Relaxed crystal structures

Sc2CoAl8 (P4/mmm), relaxed in r2SCAN:
{"group": "P4/mmm", "cell": {"a": 4.094, "c": 10.736}, "sites": [["Sc", "2g", 0, 0, 0.3089], ["Co", "1a", 0, 0, 0], ["Al", "2e", 0, 0.5, 0.5], ["Al", "2h", 0.5, 0.5, 0.3081], ["Al", "4i", 0, 0.5, 0.1205]]}

Co7Al3 (C2/m), relaxed in r2SCAN:
{"group": "C2/m", "cell": {"a": 12.051, "b": 4.012, "c": 4.911, "beta": 105.77}, "sites": [["Co", "2a", 0, 0, 0], ["Co", "4i", 0.2006, 0, 0.8057], ["Co", "4i", 0.4028, 0, 0.6054], ["Co", "4i", 0.4001, 0, 0.1003], ["Al", "2c", 0, 0, 0.5], ["Al", "4i", 0.2014, 0, 0.3009]]}

HfCo3Al2 (P-3m1), relaxed in r2SCAN:
{"group": "P-3m1", "cell": {"a": 4.181, "c": 10.267}, "sites": [["Hf", "2d", "1/3", "2/3", 0.1707], ["Co", "2c", 0, 0, 0.2593], ["Co", "2d", "1/3", "2/3", 0.4214], ["Co", "2d", "1/3", "2/3", 0.9154], ["Al", "1a", 0, 0, 0], ["Al", "1b", 0, 0, 0.5], ["Al", "2d", "1/3", "2/3", 0.659]]}

TiCo4Al3 (I4/mmm), relaxed in r2SCAN:
{"group": "I4/mmm", "cell": {"a": 4.096, "c": 11.3}, "sites": [["Ti", "2a", 0, 0, 0], ["Co", "8g", 0, 0.5, 0.1262], ["Al", "2b", 0, 0, 0.5], ["Al", "4e", 0, 0, 0.2518]]}

TaCo2Al5 (I4/mmm), relaxed in r2SCAN:
{"group": "I4/mmm", "cell": {"a": 3.893, "c": 14.234}, "sites": [["Ta", "2a", 0, 0, 0], ["Co", "4e", 0, 0, 0.2438], ["Al", "2b", 0, 0, 0.5], ["Al", "8g", 0, 0.5, 0.1473]]}

Co7Al3 (P4/mmm), relaxed in r2SCAN:
{"group": "P4/mmm", "cell": {"a": 2.814, "c": 14.217}, "sites": [["Al", "1a", 0, 0, 0], ["Al", "2g", 0, 0, 0.2011], ["Co", "2g", 0, 0, 0.4026], ["Co", "2h", 0.5, 0.5, 0.1001], ["Co", "2h", 0.5, 0.5, 0.3056], ["Co", "1d", 0.5, 0.5, 0.5]]}

TiCo4Al3 (R-3m), relaxed in r2SCAN:
{"group": "R-3m", "cell": {"a": 4.058, "c": 19.937}, "sites": [["Ti", "3a", 0, 0, 0], ["Al", "3b", 0, 0, 0.5], ["Al", "6c", 0, 0, 0.2487], ["Co", "6c", 0, 0, 0.1249], ["Co", "6c", 0, 0, 0.3751]]}
